Relaxed surfaces of AlP (P4/nmm)

Miller indices refer to the conventional cell with roughly a = 3.9 Å, c = 5.7 Å. A slab's termination, or an adsorbate's site, needn't be the most stable one. Unless it was free, the lattice is the bulk crystal's, which may come from another functional.

A (001) slab (6 Al and 6 P atoms), relaxed in r2SCAN+rVV10:
12
Lattice="3.9558 0 0 0 3.9558 0 0 0 27.3098" pbc="T T F"
P 0.989 0.989 6.95
Al 2.967 0.989 8.324
Al 0.989 2.967 8.324
P 2.967 2.967 9.691
P 0.989 0.989 12.288
Al 2.967 0.989 13.655
Al 0.989 2.967 13.655
P 2.967 2.967 15.022
P 0.989 0.989 17.618
Al 2.967 0.989 18.986
Al 0.989 2.967 18.986
P 2.967 2.967 20.359

A (001) slab (8 Al and 8 P atoms), relaxed in r2SCAN+rVV10 with the first 6 atoms held:
16
Lattice="3.9558 0 0 0 3.9558 0 0 0 32.6345" pbc="T T F"
Al 2.967 0.989 13.655
Al 0.989 2.967 13.655
P 2.967 2.967 15.025
P 0.989 0.989 17.609
Al 2.967 0.989 18.98
Al 0.989 2.967 18.98
P 0.989 0.989 6.95
Al 2.967 0.989 8.324
Al 0.989 2.967 8.324
P 2.967 2.967 9.691
P 0.989 0.989 12.288
P 2.967 2.967 20.347
P 0.989 0.989 22.943
Al 2.967 0.989 24.311
Al 0.989 2.967 24.311
P 2.967 2.967 25.684
